Relaxed structures: F-43m YNiSb(110) on F-43m ZnTe(110)

1 cell of YNiSb(110) on 1 of ZnTe(110), with [1-10] along [1-10]; the film is strained by −3.6% and −3.6% in the plane and +2.6% along its normal. The learned potential PET-MAD placed the film on the substrate, for up to three pairs of terminations. DFT then relaxed up to 6 Å on each side of the interface, with the rest of the substrate held and the rest of the film rigid, and the same atoms of each slab alone.

The interface (10 Ni, 10 Sb, 9 Te, 10 Y and 9 Zn atoms), relaxed in r2SCAN+rVV10:
48
Lattice="4.303 0 0 0 6.0853 0 0 0 53.76" pbc="T T F"
Te 2.148 4.4 6.723
Zn 4.298 5.62 7.451
Zn 2.15 3.059 8.983
Te 4.3 1.528 9.088
Te 2.152 4.547 11.192
Zn 0.001 6.075 11.235
Te 0 1.521 13.358
Zn 2.151 3.043 13.358
Zn 0 0 15.509
Te 2.151 4.564 15.509
Te 0 1.521 17.661
Zn 2.151 3.043 17.661
Te 2.149 4.554 19.813
Zn 4.301 6.059 19.783
Te 4.299 1.526 21.907
Zn 2.148 3.035 21.97
Zn 4.296 0.194 24.103
Te 2.146 4.447 24.177
Sb 4.298 1.519 26.391
Ni 2.147 2.996 26.441
Y 4.298 4.558 26.447
Y 2.147 1.486 28.672
Sb 2.147 4.506 28.701
Ni 4.298 6.007 28.698
Sb 4.298 1.463 30.972
Ni 2.147 2.972 30.969
Y 4.299 4.527 30.981
Y 2.146 1.49 33.26
Sb 2.147 4.507 33.26
Ni 4.298 6.018 33.26
Sb 4.299 1.464 35.548
Ni 2.147 2.976 35.548
Y 4.298 4.533 35.549
Y 2.146 1.49 37.837
Sb 2.147 4.507 37.837
Ni 4.298 6.018 37.837
Sb 4.299 1.464 40.126
Ni 2.147 2.976 40.126
Y 4.298 4.533 40.126
Y 2.146 1.49 42.415
Sb 2.147 4.507 42.414
Ni 4.298 6.018 42.414
Sb 4.296 1.474 44.709
Ni 2.147 2.952 44.696
Y 4.298 4.526 44.686
Ni 4.298 5.96 46.802
Y 2.143 1.528 47.016
Sb 2.147 4.551 47.067

The strained slab of F-43m YNiSb(110) alone (10 Ni, 10 Sb and 10 Y atoms), relaxed in r2SCAN+rVV10:
30
Lattice="4.303 0 0 0 6.0853 0 0 0 34.56" pbc="T T F"
Sb 4.299 1.475 6.866
Y 4.299 4.535 6.97
Ni 2.148 2.938 7.19
Sb 2.148 4.521 9.248
Y 2.148 1.487 9.264
Ni 4.299 5.957 9.273
Y 4.3 4.516 11.548
Sb 4.299 1.451 11.556
Ni 2.148 2.966 11.566
Y 2.147 1.481 13.84
Sb 2.149 4.498 13.84
Ni 4.299 6.009 13.84
Sb 4.3 1.455 16.129
Ni 2.148 2.967 16.129
Y 4.299 4.524 16.129
Y 2.147 1.481 18.418
Sb 2.149 4.498 18.417
Ni 4.299 6.009 18.417
Sb 4.3 1.455 20.706
Ni 2.148 2.967 20.706
Y 4.299 4.524 20.706
Y 2.147 1.481 22.995
Sb 2.149 4.498 22.994
Ni 4.299 6.009 22.995
Sb 4.298 1.466 25.29
Ni 2.148 2.943 25.276
Y 4.3 4.517 25.267
Ni 4.299 5.952 27.382
Y 2.145 1.519 27.596
Sb 2.149 4.543 27.648
